Relaxed structures from a DFT study of TiCpCl3 adsorbed on Si-terminated C54-TiSi2(111) precovered with 8.8 Cl per nm²

They can include metastable forms and reference structures, such as a clean host or a free molecule. Learned potentials proposed many of the starting structures, and made any amorphous part.

A slab (Cl12Si48Ti24), relaxed in rev-vdW-DF2 with the first 30 atoms held:
84
Lattice="11.8869 0 0 -3.2621 11.4608 0 0 0 22.5" pbc="T T F"
Si 0.07 2.651 6
Si 6.014 2.651 6
Si 2.945 6.471 6
Si 8.889 6.471 6
Si -0.123 10.292 6
Si 5.82 10.292 6
Si 3.042 1.896 6.934
Si 8.986 1.896 6.934
Si -0.026 5.716 6.934
Si 5.917 5.716 6.934
Si 2.849 9.536 6.934
Si 8.792 9.536 6.934
Ti 5.072 0.384 7.256
Ti 11.016 0.384 7.256
Ti 2.004 4.204 7.256
Ti 7.947 4.204 7.256
Ti -1.065 8.024 7.256
Ti 4.879 8.024 7.256
Ti -0.968 3.448 8.19
Ti 4.975 3.448 8.19
Ti 1.907 7.269 8.19
Ti 7.85 7.269 8.19
Ti -1.162 11.089 8.19
Ti 4.782 11.089 8.19
Si 1.062 1.936 8.512
Si 7.005 1.936 8.512
Si 3.937 5.757 8.512
Si 9.88 5.757 8.512
Si 0.868 9.577 8.512
Si 6.812 9.577 8.512
Si 3.946 1.209 9.435
Si 9.889 1.209 9.434
Si 0.954 5.036 9.436
Si 6.897 5.036 9.436
Si -2.136 8.835 9.456
Si 3.808 8.835 9.456
Si 2.937 3.49 9.718
Si 8.88 3.49 9.718
Si -0.151 7.24 9.712
Si 5.792 7.24 9.712
Si 2.691 11.114 9.716
Si 8.635 11.114 9.716
Si 0.02 2.739 10.508
Si 5.964 2.739 10.508
Si -0.239 10.327 10.577
Si 5.705 10.327 10.577
Si 2.818 6.511 10.652
Si 8.762 6.511 10.652
Ti -1.054 5.015 11.046
Ti 4.889 5.015 11.046
Ti 1.756 8.82 11.035
Ti 7.7 8.82 11.035
Ti 2.042 1.152 11.199
Ti 7.985 1.152 11.199
Ti -1.245 7.948 11.915
Ti 4.698 7.948 11.915
Ti 4.961 0.305 12.024
Ti 10.904 0.305 12.024
Ti 1.951 4.223 11.976
Ti 7.894 4.223 11.976
Si 4.016 2.794 12.087
Si 9.959 2.794 12.086
Si 0.869 6.509 12.179
Si 6.812 6.509 12.179
Si -2.232 10.256 12.153
Si 3.711 10.256 12.153
Si 0.306 2.431 12.869
Si 6.25 2.431 12.868
Si 0.297 9.46 13.187
Si 6.241 9.46 13.187
Si 3.626 5.63 13.304
Si 9.57 5.629 13.304
Cl 3.066 0.379 13.551
Cl 9.009 0.379 13.551
Cl 3.443 7.663 14.076
Cl 9.387 7.662 14.076
Cl -3.043 11.008 14.214
Cl 2.9 11.009 14.214
Cl 1.376 3.383 14.486
Cl 7.318 3.383 14.486
Cl 4.401 4.864 15.101
Cl 10.345 4.863 15.101
Cl 0.467 9.085 15.236
Cl 6.412 9.084 15.236

A slab (Cl12Si48Ti24), relaxed in rev-vdW-DF2 with the first 30 atoms held:
84
Lattice="11.8869 0 0 -3.2621 11.4608 0 0 0 22.5" pbc="T T F"
Si 0.07 2.651 6
Si 6.014 2.651 6
Si 2.945 6.471 6
Si 8.889 6.471 6
Si -0.123 10.292 6
Si 5.82 10.292 6
Si 3.042 1.896 6.934
Si 8.986 1.896 6.934
Si -0.026 5.716 6.934
Si 5.917 5.716 6.934
Si 2.849 9.536 6.934
Si 8.792 9.536 6.934
Ti 5.072 0.384 7.256
Ti 11.016 0.384 7.256
Ti 2.004 4.204 7.256
Ti 7.947 4.204 7.256
Ti -1.065 8.024 7.256
Ti 4.879 8.024 7.256
Ti -0.968 3.448 8.19
Ti 4.975 3.448 8.19
Ti 1.907 7.269 8.19
Ti 7.85 7.269 8.19
Ti -1.162 11.089 8.19
Ti 4.782 11.089 8.19
Si 1.062 1.936 8.512
Si 7.005 1.936 8.512
Si 3.937 5.757 8.512
Si 9.88 5.757 8.512
Si 0.868 9.577 8.512
Si 6.812 9.577 8.512
Si 3.975 1.207 9.448
Si 6.887 5.027 9.418
Si 3.809 8.846 9.44
Si 9.89 1.217 9.45
Si 0.957 5.027 9.456
Si -2.128 8.836 9.47
Si 2.936 3.463 9.715
Si 8.874 3.514 9.727
Si -0.128 7.229 9.743
Si 5.781 7.251 9.683
Si 2.712 11.103 9.676
Si 8.635 11.11 9.732
Si 0.007 2.715 10.508
Si 5.942 2.692 10.554
Si 2.837 6.523 10.649
Si -0.263 10.313 10.571
Si 5.685 10.336 10.586
Si 8.851 6.514 10.778
Ti 4.884 5.002 10.987
Ti 1.747 8.823 11.028
Ti 7.69 8.826 11.04
Ti 2.048 1.165 11.164
Ti -1.008 4.988 11.193
Ti 7.969 1.178 11.256
Ti 4.926 0.343 11.878
Ti -1.138 8.038 11.923
Ti 4.691 7.994 11.892
Ti 7.762 4.139 11.975
Ti 2.019 4.206 11.993
Si 6.745 6.541 11.996
Si 3.668 10.297 12.029
Ti 10.892 0.323 12.053
Si 4.109 2.795 12.127
Si 9.92 2.782 12.083
Si 0.943 6.514 12.21
Si -2.254 10.263 12.176
Si 0.285 2.497 12.87
Si 6.275 2.316 13.124
Si 6.246 9.481 13.187
Si 0.435 9.567 13.205
Si 3.695 5.602 13.318
Cl 3.163 0.368 13.535
Cl 8.977 0.306 13.624
Si 10.227 5.526 13.642
Cl 3.56 7.633 14.088
Cl 9.663 7.597 14.147
Cl -3.004 11.053 14.222
Cl 8.229 4.719 14.343
Cl 1.596 3.213 14.459
Cl 6.326 1.696 15.149
Cl 4.607 4.847 15.053
Cl 6.552 8.989 15.194
Cl 0.905 9.318 15.227
Cl -0.662 5.195 15.448

A slab (Cl12Si48Ti24), relaxed in rev-vdW-DF2 with the first 30 atoms held:
84
Lattice="11.8869 0 0 -3.2621 11.4608 0 0 0 22.5" pbc="T T F"
Si 0.07 2.651 6
Si 6.014 2.651 6
Si 2.945 6.471 6
Si 8.889 6.471 6
Si -0.123 10.292 6
Si 5.82 10.292 6
Si 3.042 1.896 6.934
Si 8.986 1.896 6.934
Si -0.026 5.716 6.934
Si 5.917 5.716 6.934
Si 2.849 9.536 6.934
Si 8.792 9.536 6.934
Ti 5.072 0.384 7.256
Ti 11.016 0.384 7.256
Ti 2.004 4.204 7.256
Ti 7.947 4.204 7.256
Ti -1.065 8.024 7.256
Ti 4.879 8.024 7.256
Ti -0.968 3.448 8.19
Ti 4.975 3.448 8.19
Ti 1.907 7.269 8.19
Ti 7.85 7.269 8.19
Ti -1.162 11.089 8.19
Ti 4.782 11.089 8.19
Si 1.062 1.936 8.512
Si 7.005 1.936 8.512
Si 3.937 5.757 8.512
Si 9.88 5.757 8.512
Si 0.868 9.577 8.512
Si 6.812 9.577 8.512
Si 3.946 1.209 9.435
Si 9.89 1.209 9.435
Si 0.954 5.035 9.436
Si 6.898 5.035 9.437
Si -2.136 8.835 9.457
Si 3.809 8.835 9.456
Si 2.936 3.489 9.717
Si 8.882 3.49 9.719
Si -0.151 7.24 9.711
Si 5.792 7.239 9.711
Si 2.691 11.114 9.716
Si 8.634 11.114 9.716
Si 0.018 2.738 10.508
Si 5.965 2.74 10.509
Si -0.239 10.327 10.578
Si 5.704 10.327 10.577
Si 2.818 6.512 10.652
Si 8.76 6.509 10.653
Ti -1.054 5.016 11.046
Ti 4.887 5.015 11.045
Ti 1.757 8.821 11.034
Ti 7.698 8.82 11.035
Ti 2.042 1.152 11.199
Ti 7.985 1.153 11.2
Ti -1.247 7.945 11.915
Ti 4.7 7.949 11.913
Ti 4.961 0.303 12.025
Ti 10.904 0.304 12.023
Ti 1.952 4.223 11.976
Ti 7.895 4.223 11.977
Si 4.017 2.794 12.087
Si 9.96 2.796 12.091
Si 0.869 6.511 12.18
Si 6.809 6.508 12.18
Si -2.231 10.256 12.153
Si 3.712 10.255 12.154
Si 0.309 2.431 12.868
Si 6.252 2.43 12.87
Si 0.301 9.451 13.186
Si 6.239 9.46 13.19
Si 3.628 5.63 13.306
Si 9.57 5.627 13.305
Cl 3.066 0.379 13.549
Cl 9.011 0.377 13.551
Cl 3.446 7.662 14.077
Cl 9.382 7.662 14.075
Cl -3.042 11.005 14.212
Cl 2.901 11.008 14.215
Cl 1.377 3.386 14.486
Cl 7.317 3.387 14.487
Cl 4.403 4.865 15.103
Cl 10.354 4.869 15.102
Cl 0.469 9.081 15.236
Cl 6.409 9.087 15.239

A slab (Cl12Si48Ti24), relaxed in rev-vdW-DF2 with the first 30 atoms held:
84
Lattice="11.8869 0 0 -3.2621 11.4608 0 0 0 22.5" pbc="T T F"
Si 0.07 2.651 6
Si 6.014 2.651 6
Si 2.945 6.471 6
Si 8.889 6.471 6
Si -0.123 10.292 6
Si 5.82 10.292 6
Si 3.042 1.896 6.934
Si 8.986 1.896 6.934
Si -0.026 5.716 6.934
Si 5.917 5.716 6.934
Si 2.849 9.536 6.934
Si 8.792 9.536 6.934
Ti 5.072 0.384 7.256
Ti 11.016 0.384 7.256
Ti 2.004 4.204 7.256
Ti 7.947 4.204 7.256
Ti -1.065 8.024 7.256
Ti 4.879 8.024 7.256
Ti -0.968 3.448 8.19
Ti 4.975 3.448 8.19
Ti 1.907 7.269 8.19
Ti 7.85 7.269 8.19
Ti -1.162 11.089 8.19
Ti 4.782 11.089 8.19
Si 1.062 1.936 8.512
Si 7.005 1.936 8.512
Si 3.937 5.757 8.512
Si 9.88 5.757 8.512
Si 0.868 9.577 8.512
Si 6.812 9.577 8.512
Si 9.944 1.19 9.424
Si 0.966 5.021 9.427
Si -2.13 8.824 9.437
Si 3.792 8.852 9.438
Si 3.974 1.229 9.454
Si 6.888 5.019 9.463
Si 8.884 3.447 9.71
Si 2.947 3.487 9.73
Si -0.159 7.241 9.684
Si 5.783 7.269 9.71
Si 2.697 11.126 9.72
Si 8.635 11.08 9.682
Si -0.025 2.655 10.502
Si -0.259 10.321 10.553
Si 5.982 2.76 10.692
Si 8.835 6.482 10.667
Si 5.738 10.319 10.673
Si 2.894 6.567 10.756
Ti 7.945 1.167 11.017
Ti -1.026 4.941 11.035
Ti 7.714 8.745 10.975
Ti 4.863 5.051 11.113
Ti 1.772 8.869 11.056
Ti 2.017 1.148 11.162
Ti 10.911 0.316 11.943
Ti 1.897 4.192 11.943
Ti 7.925 4.169 11.946
Ti -1.23 7.936 11.927
Ti 4.78 8.064 11.91
Ti 4.831 0.313 12.033
Si 6.85 6.392 12.035
Si 0.831 6.545 11.987
Si 9.832 2.615 12.149
Si 4.043 2.804 12.087
Si -2.285 10.204 12.106
Si 3.749 10.357 12.11
Si 0.221 2.53 12.837
Si 6.83 1.629 13.124
Si 0.295 9.512 13.178
Si 9.653 5.424 13.345
Si 5.551 11.394 13.314
Cl 6.782 8.166 13.422
Cl 2.829 0.393 13.473
Si 4.219 5.579 13.568
Cl 3.502 7.669 14.027
Cl 8.619 10.801 14.092
Cl 9.724 7.458 14.168
Cl 7.182 3.348 14.293
Cl 2.313 4.719 14.366
Cl 5.719 0.43 14.545
Cl 10.522 4.563 15.08
Cl 0.631 9.251 15.229
Cl 8.908 0.246 15.406
Cl 5.272 5.482 15.385

A slab (C5Cl15H5Si48Ti25), relaxed in rev-vdW-DF2 with the first 30 atoms held:
98
Lattice="11.8869 0 0 -3.2621 11.4608 0 0 0 30" pbc="T T F"
Si 0.07 2.651 6
Si 6.014 2.651 6
Si 2.945 6.471 6
Si 8.889 6.471 6
Si -0.123 10.292 6
Si 5.82 10.292 6
Si 3.042 1.896 6.934
Si 8.986 1.896 6.934
Si -0.026 5.716 6.934
Si 5.917 5.716 6.934
Si 2.849 9.536 6.934
Si 8.792 9.536 6.934
Ti 5.072 0.384 7.256
Ti 11.016 0.384 7.256
Ti 2.004 4.204 7.256
Ti 7.947 4.204 7.256
Ti -1.065 8.024 7.256
Ti 4.879 8.024 7.256
Ti -0.968 3.448 8.19
Ti 4.975 3.448 8.19
Ti 1.907 7.269 8.19
Ti 7.85 7.269 8.19
Ti -1.162 11.089 8.19
Ti 4.782 11.089 8.19
Si 1.062 1.936 8.512
Si 7.005 1.936 8.512
Si 3.937 5.757 8.512
Si 9.88 5.757 8.512
Si 0.868 9.577 8.512
Si 6.812 9.577 8.512
Si 4.01 1.206 9.399
Si 9.908 1.221 9.439
Si 0.947 5.014 9.439
Si 6.889 5.03 9.424
Si 3.8 8.869 9.416
Si -2.146 8.825 9.491
Si 2.908 3.453 9.684
Si 8.865 3.489 9.699
Si -0.134 7.262 9.736
Si 5.742 7.282 9.652
Si 2.723 11.109 9.691
Si 8.618 11.131 9.683
Si 5.916 2.646 10.515
Si 8.793 6.49 10.646
Si 5.697 10.33 10.597
Si -0.149 10.371 10.618
Si 2.866 6.497 10.675
Si 0.021 2.709 10.783
Ti 2.037 1.18 10.929
Ti 4.863 4.918 11.011
Ti 1.799 8.809 11.004
Ti -1.035 5.072 11.062
Ti 7.973 1.178 11.203
Ti 7.742 8.842 11.261
Ti 10.863 0.326 11.945
Ti 1.911 4.215 11.924
Ti 7.812 4.204 11.928
Si 6.676 6.487 11.888
Ti 4.697 8.03 11.903
Ti 4.917 0.326 11.953
Ti -1.218 7.979 11.969
Si -2.138 10.43 12.022
Si 3.873 2.673 12.095
Si 9.936 2.805 12.105
Si 3.67 10.29 12.08
Si 0.95 6.548 12.196
Si 6.154 2.527 12.877
Si 6.148 9.665 13.243
Si 0.534 9.334 13.285
Si 3.669 5.387 13.35
Cl 8.792 8.09 13.49
Cl 8.951 0.453 13.562
Si -1.528 5.558 13.718
Cl 3.741 0.032 14.037
Cl -2.81 11.452 13.959
Cl 3.979 7.402 14.148
Cl 1.195 3.284 14.223
Si 10.935 3.312 14.173
Cl 8.228 4.964 14.253
Cl 4.391 4.469 15.114
Cl 1.341 8.756 15.157
Cl 6.44 9.388 15.314
Cl -1.047 6.502 15.533
Cl 6.739 1.818 15.658
Cl 10.437 2.542 16.038
H 3.569 10.254 16.402
Cl 3.626 1.429 17.313
C 3.439 10.652 17.406
Ti 5.821 1.381 17.674
H 8.644 0.24 17.77
H 1.341 10.071 17.895
C 4.396 11.415 18.131
C 2.267 10.555 18.192
Cl 6.217 3.254 18.803
C 7.078 0.322 19.369
C 2.493 11.266 19.403
H 7.541 0.937 20.134
H 1.766 11.42 20.197

A slab (C5Cl15H5Si48Ti25), relaxed in rev-vdW-DF2 with the first 30 atoms held:
98
Lattice="11.8869 0 0 -3.2621 11.4608 0 0 0 30" pbc="T T F"
Si 0.07 2.651 6
Si 6.014 2.651 6
Si 2.945 6.471 6
Si 8.889 6.471 6
Si -0.123 10.292 6
Si 5.82 10.292 6
Si 3.042 1.896 6.934
Si 8.986 1.896 6.934
Si -0.026 5.716 6.934
Si 5.917 5.716 6.934
Si 2.849 9.536 6.934
Si 8.792 9.536 6.934
Ti 5.072 0.384 7.256
Ti 11.016 0.384 7.256
Ti 2.004 4.204 7.256
Ti 7.947 4.204 7.256
Ti -1.065 8.024 7.256
Ti 4.879 8.024 7.256
Ti -0.968 3.448 8.19
Ti 4.975 3.448 8.19
Ti 1.907 7.269 8.19
Ti 7.85 7.269 8.19
Ti -1.162 11.089 8.19
Ti 4.782 11.089 8.19
Si 1.062 1.936 8.512
Si 7.005 1.936 8.512
Si 3.937 5.757 8.512
Si 9.88 5.757 8.512
Si 0.868 9.577 8.512
Si 6.812 9.577 8.512
Si 3.985 1.187 9.425
Si 9.919 1.209 9.432
Si 0.955 5.003 9.441
Si 6.876 5.011 9.426
Si -2.125 8.86 9.447
Si 3.813 8.861 9.424
Si 2.952 3.448 9.717
Si 8.856 3.477 9.711
Si -0.173 7.258 9.673
Si 5.77 7.272 9.668
Si 2.729 11.087 9.701
Si 8.647 11.109 9.726
Si -0.051 2.648 10.495
Si 5.867 2.661 10.57
Si 5.716 10.366 10.649
Si 2.958 6.529 10.743
Si -0.216 10.362 10.669
Si 8.909 6.524 10.778
Ti 2.002 1.216 11.043
Ti 1.782 8.806 11.001
Ti 7.725 8.832 11.037
Ti 7.893 1.184 11.058
Ti -1.04 4.916 11.13
Ti 4.892 4.943 11.079
Ti 4.945 0.334 11.912
Ti 7.744 4.115 11.944
Ti 1.949 4.167 11.929
Si 0.861 6.5 11.873
Si 6.79 6.523 11.875
Ti -1.108 8.046 11.926
Ti 4.805 8.068 11.911
Ti 10.896 0.342 12.015
Si 9.803 2.676 12.074
Si 3.727 10.313 12.106
Si 4.034 2.689 12.206
Si -2.197 10.272 12.162
Si 0.19 2.632 12.839
Si 6.345 2.257 13.108
Si 0.643 9.404 13.277
Si 6.49 9.489 13.251
Si 4.295 5.303 13.543
Si 10.225 5.252 13.585
Cl 9.33 0.072 13.97
Cl -2.614 11.334 14.064
Cl 0.598 11.446 14.088
Cl 2.158 5.08 14.216
Cl 4.26 7.423 14.203
Cl 8.114 4.95 14.255
Cl -1.695 7.361 14.252
Cl 6.7 1.671 15.12
Cl 1.356 8.597 15.094
Cl 7.224 8.765 15.088
Cl -0.844 4.376 15.322
Cl 5.059 4.548 15.332
Cl 2.277 2.191 16.306
H -1.806 9.945 16.338
Cl 10.956 1.028 17.089
H 0.488 11.145 17.108
C -1.574 10.31 17.336
C -0.372 10.945 17.741
Ti 1.147 1.095 17.894
H 8.423 9.88 18.451
C -2.451 10.274 18.453
C -0.511 11.316 19.101
C -1.796 10.897 19.543
Cl 1.03 2.577 19.55
H 3.479 0.407 19.691
H -2.217 11.071 20.529

A slab (C5Cl15H5Si48Ti25), relaxed in rev-vdW-DF2 with the first 30 atoms held:
98
Lattice="11.8869 0 0 -3.2621 11.4608 0 0 0 30" pbc="T T F"
Si 0.07 2.651 6
Si 6.014 2.651 6
Si 2.945 6.471 6
Si 8.889 6.471 6
Si -0.123 10.292 6
Si 5.82 10.292 6
Si 3.042 1.896 6.934
Si 8.986 1.896 6.934
Si -0.026 5.716 6.934
Si 5.917 5.716 6.934
Si 2.849 9.536 6.934
Si 8.792 9.536 6.934
Ti 5.072 0.384 7.256
Ti 11.016 0.384 7.256
Ti 2.004 4.204 7.256
Ti 7.947 4.204 7.256
Ti -1.065 8.024 7.256
Ti 4.879 8.024 7.256
Ti -0.968 3.448 8.19
Ti 4.975 3.448 8.19
Ti 1.907 7.269 8.19
Ti 7.85 7.269 8.19
Ti -1.162 11.089 8.19
Ti 4.782 11.089 8.19
Si 1.062 1.936 8.512
Si 7.005 1.936 8.512
Si 3.937 5.757 8.512
Si 9.88 5.757 8.512
Si 0.868 9.577 8.512
Si 6.812 9.577 8.512
Si 3.987 1.195 9.427
Si 0.962 5.014 9.441
Si 6.872 5.014 9.426
Si 3.808 8.86 9.424
Si 9.914 1.221 9.457
Si -2.123 8.857 9.452
Si 2.954 3.453 9.713
Si 8.856 3.493 9.714
Si -0.167 7.25 9.685
Si 5.775 7.261 9.673
Si 2.72 11.102 9.697
Si 8.64 11.108 9.708
Si -0.028 2.686 10.504
Si 5.895 2.645 10.587
Si 5.686 10.34 10.593
Si -0.226 10.362 10.65
Si 2.938 6.519 10.736
Si 8.884 6.526 10.766
Ti 2.007 1.22 11.039
Ti 1.76 8.802 10.996
Ti 7.716 8.846 11.037
Ti 4.899 4.942 11.085
Ti -1.028 4.961 11.139
Ti 7.957 1.168 11.238
Ti 4.917 0.329 11.923
Ti 1.957 4.181 11.926
Si 0.857 6.527 11.922
Si 6.787 6.54 11.911
Ti -1.142 8.054 11.919
Ti 4.782 8.06 11.89
Ti 10.896 0.349 11.982
Ti 7.743 4.115 11.956
Si 9.868 2.763 12.066
Si 3.664 10.27 12.067
Si 4.03 2.695 12.202
Si -2.2 10.303 12.163
Si 0.23 2.613 12.86
Si 6.293 2.279 13.148
Si 6.389 9.56 13.175
Si 0.586 9.405 13.262
Si 4.312 5.336 13.548
Cl 9.067 0.298 13.641
Si 10.231 5.357 13.596
Cl 3.774 0.001 14.063
Cl -2.743 11.284 14.104
Cl 2.192 5.057 14.22
Cl -1.938 7.462 14.221
Cl 4.186 7.454 14.181
Cl 8.168 4.831 14.284
Cl 1.247 8.6 15.099
Cl 6.572 1.666 15.166
Cl 6.9 9.081 15.156
Cl -0.741 4.648 15.348
Cl 5.106 4.64 15.349
Cl 2.165 2.254 16.235
H -0.505 10.73 16.627
Cl 10.707 1.305 16.831
H 8.812 9.968 16.922
C -1.111 10.851 17.52
C -2.456 10.444 17.679
Ti 0.835 1.352 17.788
C 2.56 0.034 18.72
H 3.526 0.503 18.892
C -2.881 10.829 18.98
Cl 0.655 2.978 19.297
H 8.006 10.699 19.387
C 1.47 0.005 19.627
H 1.456 0.443 20.619

A slab (C5Cl15H5Si48Ti25), relaxed in rev-vdW-DF2 with the first 30 atoms held:
98
Lattice="11.8869 0 0 -3.2621 11.4608 0 0 0 30" pbc="T T F"
Si 0.07 2.651 6
Si 6.014 2.651 6
Si 2.945 6.471 6
Si 8.889 6.471 6
Si -0.123 10.292 6
Si 5.82 10.292 6
Si 3.042 1.896 6.934
Si 8.986 1.896 6.934
Si -0.026 5.716 6.934
Si 5.917 5.716 6.934
Si 2.849 9.536 6.934
Si 8.792 9.536 6.934
Ti 5.072 0.384 7.256
Ti 11.016 0.384 7.256
Ti 2.004 4.204 7.256
Ti 7.947 4.204 7.256
Ti -1.065 8.024 7.256
Ti 4.879 8.024 7.256
Ti -0.968 3.448 8.19
Ti 4.975 3.448 8.19
Ti 1.907 7.269 8.19
Ti 7.85 7.269 8.19
Ti -1.162 11.089 8.19
Ti 4.782 11.089 8.19
Si 1.062 1.936 8.512
Si 7.005 1.936 8.512
Si 3.937 5.757 8.512
Si 9.88 5.757 8.512
Si 0.868 9.577 8.512
Si 6.812 9.577 8.512
Si 3.984 1.194 9.424
Si 9.91 1.202 9.426
Si 0.946 4.996 9.433
Si 6.903 5.011 9.419
Si -2.121 8.87 9.448
Si 3.809 8.856 9.417
Si 2.945 3.456 9.713
Si 8.863 3.466 9.717
Si -0.179 7.266 9.667
Si 5.765 7.289 9.654
Si 2.707 11.097 9.665
Si 8.651 11.114 9.738
Si -0.059 2.623 10.508
Si 5.85 2.68 10.57
Si 2.946 6.52 10.708
Si -0.212 10.369 10.669
Si 5.779 10.371 10.73
Si 8.953 6.526 10.783
Ti 7.879 1.188 11.036
Ti 4.91 4.99 11.01
Ti 1.775 8.797 10.986
Ti 2.006 1.223 11.059
Ti -1.033 4.891 11.137
Ti 7.734 8.809 11.064
Si 0.863 6.491 11.848
Si 6.829 6.513 11.824
Ti 4.942 0.368 11.887
Ti 7.75 4.122 11.935
Ti 1.921 4.164 11.905
Ti -1.08 8.045 11.935
Si 3.677 10.335 11.945
Ti 10.912 0.369 12.026
Ti 4.758 7.986 11.96
Si 9.779 2.638 12.113
Si -2.196 10.256 12.151
Si 4.023 2.724 12.259
Si 0.173 2.673 12.859
Si 6.37 2.27 13.111
Si 0.694 9.413 13.276
Si 4.314 4.951 13.414
Si 6.968 9.245 13.378
Si 10.265 5.198 13.587
Cl 6.125 11.166 14.023
Cl -2.558 11.377 14.047
Cl 3.893 0.003 14.07
Cl 2.227 5.356 14.12
Cl 8.142 5.015 14.242
Cl 4.56 8.076 14.234
Cl -1.48 7.289 14.278
Cl 6.756 1.707 15.121
Cl 1.458 8.65 15.091
Cl 7.615 8.602 15.249
Cl -0.844 4.261 15.318
Cl 5.071 4.782 15.336
Cl 2.366 2.396 16.061
H -1.235 10.146 16.388
H 4.196 0.189 16.968
Cl 11.259 0.962 17.159
C -1.003 10.594 17.352
C 0.134 11.387 17.655
Ti 1.476 1.322 17.807
C -1.814 10.523 18.515
H -2.77 10.014 18.593
C 3.277 0.363 18.997
Cl 1.303 2.911 19.356
H 3.96 1.032 19.514
C -1.189 11.286 19.531
H 1.681 0.011 20.527

A slab (C5Cl15H5Si48Ti25), relaxed in rev-vdW-DF2 with the first 30 atoms held:
98
Lattice="11.8869 0 0 -3.2621 11.4608 0 0 0 30" pbc="T T F"
Si 0.07 2.651 6
Si 6.014 2.651 6
Si 2.945 6.471 6
Si 8.889 6.471 6
Si -0.123 10.292 6
Si 5.82 10.292 6
Si 3.042 1.896 6.934
Si 8.986 1.896 6.934
Si -0.026 5.716 6.934
Si 5.917 5.716 6.934
Si 2.849 9.536 6.934
Si 8.792 9.536 6.934
Ti 5.072 0.384 7.256
Ti 11.016 0.384 7.256
Ti 2.004 4.204 7.256
Ti 7.947 4.204 7.256
Ti -1.065 8.024 7.256
Ti 4.879 8.024 7.256
Ti -0.968 3.448 8.19
Ti 4.975 3.448 8.19
Ti 1.907 7.269 8.19
Ti 7.85 7.269 8.19
Ti -1.162 11.089 8.19
Ti 4.782 11.089 8.19
Si 1.062 1.936 8.512
Si 7.005 1.936 8.512
Si 3.937 5.757 8.512
Si 9.88 5.757 8.512
Si 0.868 9.577 8.512
Si 6.812 9.577 8.512
Si 0.909 5.038 9.403
Si 6.887 5.017 9.402
Si 3.805 8.834 9.437
Si 3.965 1.223 9.469
Si 9.91 1.208 9.473
Si -2.143 8.877 9.451
Si 2.894 3.521 9.735
Si 8.882 3.47 9.71
Si -0.184 7.283 9.658
Si 5.796 7.256 9.709
Si 2.717 11.096 9.693
Si 8.638 11.127 9.741
Si 6.022 2.695 10.549
Si 8.779 6.57 10.522
Si 0.042 2.735 10.586
Si -0.271 10.331 10.568
Si 5.68 10.321 10.6
Si 2.878 6.48 10.76
Ti -1.108 5.006 11.008
Ti 1.741 8.808 10.994
Ti 4.968 4.987 11.064
Ti 7.696 8.824 11.078
Ti 2.051 1.182 11.252
Ti 8.012 1.161 11.284
Ti 4.952 0.353 11.904
Ti 7.851 4.121 11.924
Ti 4.72 7.974 11.908
Ti -1.166 8.061 11.879
Si 4.127 2.763 12.037
Si 0.794 6.524 12.019
Ti 10.883 0.311 12.05
Ti 1.979 4.181 12.13
Si 6.872 6.54 12.131
Si 3.664 10.23 12.081
Si 10.027 2.801 12.16
Si -2.268 10.249 12.209
Si 9.183 6.122 12.861
Si 0.328 2.435 13.146
Si 0.474 9.551 13.145
Si 6.322 2.336 13.151
Si 6.243 9.49 13.221
Cl 8.985 0.327 13.629
Cl 3.168 0.355 13.56
Si 4.781 5.243 13.58
Cl 1.04 5.672 14.006
Cl 3.863 7.201 14.143
Cl -2.995 10.896 14.212
Cl -1.902 7.456 14.358
Cl 3.341 3.793 14.522
Cl 1.119 9.241 15.111
Cl 6.271 1.584 15.157
Cl 9.274 3.999 15.216
Cl 6.138 5.261 15.181
Cl 6.521 9.028 15.241
Cl 0.466 2.42 15.272
H 9.348 1.52 16.817
Ti 9.647 4.509 17.384
Cl -0.177 5.336 17.436
C 9.322 2.175 17.684
Cl 8.365 6.302 17.693
H 7.176 2.802 17.755
C 8.174 2.846 18.186
H -0.42 2.268 18.302
C 10.435 2.564 18.468
C 8.577 3.636 19.294
C 9.976 3.472 19.462
H 7.937 4.293 19.874
H 10.598 3.984 20.192
